Relaxed surfaces of SnRhSc3Ru3 (R-3m)

Miller indices refer to the conventional cell with roughly a = 9.0 Å, c = 5.5 Å. A slab's termination, or an adsorbate's site, needn't be the most stable one. Unless it was free, the lattice is the bulk crystal's, which may come from another functional.

A (11-20) slab (3 Rh, 9 Ru, 9 Sc and 3 Sn atoms), relaxed in r2SCAN with the first 8 atoms held:
24
Lattice="5.5109 0 0 1.837 5.211 0 0 0 26.1821" pbc="T T F"
Sc 0 0 11.963
Ru 2.755 0 11.963
Rh 0.918 2.605 11.963
Sn 3.674 2.605 11.963
Sc 1.837 1.303 14.219
Ru 4.592 1.303 14.219
Ru 2.755 3.908 14.219
Sc 5.511 3.908 14.219
Sn 0 0 7.403
Ru 0.918 2.605 7.537
Sc 3.674 2.605 7.47
Rh 2.755 0 7.569
Sc 1.826 1.297 9.696
Ru 4.597 1.314 9.703
Ru 2.751 3.896 9.703
Sc 5.522 3.914 9.696
Sn 0 0 16.462
Rh 2.755 0 16.488
Ru 0.918 2.605 16.503
Sc 3.674 2.605 16.474
Sc 1.698 1.228 18.745
Ru 4.517 1.417 18.652
Ru 2.831 3.794 18.652
Sc 5.65 3.983 18.745

A (10-11) slab (3 Rh, 9 Ru, 9 Sc and 3 Sn atoms), relaxed in r2SCAN with the first 8 atoms held:
24
Lattice="5.5253 0 0 -1.8466 5.2076 0 0 0 26.16" pbc="T T F"
Ru 0.923 1.307 11.954
Sc 3.686 1.307 11.954
Sc 0 3.911 11.954
Rh 2.763 3.911 11.954
Sc 0.007 0.01 14.206
Ru 2.77 0.01 14.206
Ru -0.916 2.614 14.206
Sn 1.847 2.614 14.206
Sc 3.809 1.191 7.469
Rh 0.994 1.407 7.547
Ru 2.679 3.792 7.533
Sc -0.15 3.988 7.469
Sn 0.005 0.007 9.728
Sc 1.837 2.601 9.701
Ru 4.589 2.608 9.678
Ru 0.925 5.197 9.678
Rh 0.928 1.314 16.466
Sc 3.697 1.314 16.469
Sc 0.002 3.924 16.469
Ru 2.765 3.914 16.461
Ru 2.774 0.039 18.611
Ru -0.89 2.627 18.611
Sc 1.879 2.66 18.721
Sn 0.013 0.018 18.781

A (10-10) slab (4 Rh, 12 Ru, 12 Sc and 4 Sn atoms), relaxed in r2SCAN:
32
Lattice="5.5109 0 0 0 9.0257 0 0 0 25.322" pbc="T T F"
Sc 5.495 6.721 7.609
Ru 2.821 6.859 7.753
Sc 3.789 0.038 8.736
Sn 3.683 4.462 8.716
Ru 0.974 8.864 8.799
Rh 0.922 4.6 8.868
Sc 1.771 2.253 9.967
Ru 4.59 2.273 9.995
Sc 1.892 6.764 10.149
Ru 4.612 6.785 10.12
Rh 2.78 0.021 11.341
Ru 2.768 4.505 11.361
Sc 5.502 4.521 11.358
Sn 0.012 9.024 11.38
Ru 0.922 2.252 12.594
Sc 3.656 2.261 12.58
Ru 0.915 6.765 12.728
Sc 3.692 6.774 12.742
Sn 1.825 4.512 13.942
Sc 1.846 0.009 13.964
Rh 4.568 4.534 13.981
Ru 4.58 9.018 13.961
Ru 2.736 2.272 15.202
Sc 5.456 2.251 15.173
Ru 2.758 6.786 15.327
Sc 0.066 6.766 15.355
Rh 0.915 0.087 16.454
Ru 0.863 4.351 16.523
Sc 3.558 4.551 16.586
Sn 3.665 8.975 16.606
Ru 4.526 2.346 17.568
Sc 1.852 2.208 17.713

A (01-12) slab (4 Rh, 12 Ru, 12 Sc and 4 Sn atoms), relaxed in r2SCAN:
32
Lattice="5.5253 0 0 0 9.0257 0 0 0 25.2948" pbc="T T F"
Sc 5.48 2.405 7.616
Ru 2.794 2.2 7.773
Sn 3.683 4.596 8.673
Rh 0.998 0.149 8.811
Ru 0.906 4.426 8.846
Sc 3.783 8.984 8.772
Ru 4.596 6.724 10.012
Sc 1.758 6.769 9.955
Sc 1.885 2.237 10.142
Ru 4.614 2.24 10.112
Rh 2.774 4.507 11.34
Ru 2.788 8.99 11.32
Sc 5.52 4.486 11.355
Sn 0.008 9.011 11.369
Ru 0.928 6.75 12.586
Sc 3.67 6.759 12.572
Ru 0.919 2.238 12.709
Sc 3.702 2.246 12.723
Sn 1.839 4.498 13.926
Sc 1.852 8.999 13.94
Ru 4.584 4.477 13.974
Rh 4.597 9.02 13.954
Sc 5.487 6.75 15.153
Ru 2.758 6.753 15.183
Ru 2.776 2.211 15.283
Sc 0.088 2.256 15.339
Ru 0.94 8.938 16.449
Sc 3.589 4.471 16.522
Rh 0.849 4.661 16.483
Sn 3.688 0.083 16.622
Ru 4.577 6.713 17.522
Sc 1.892 6.918 17.678
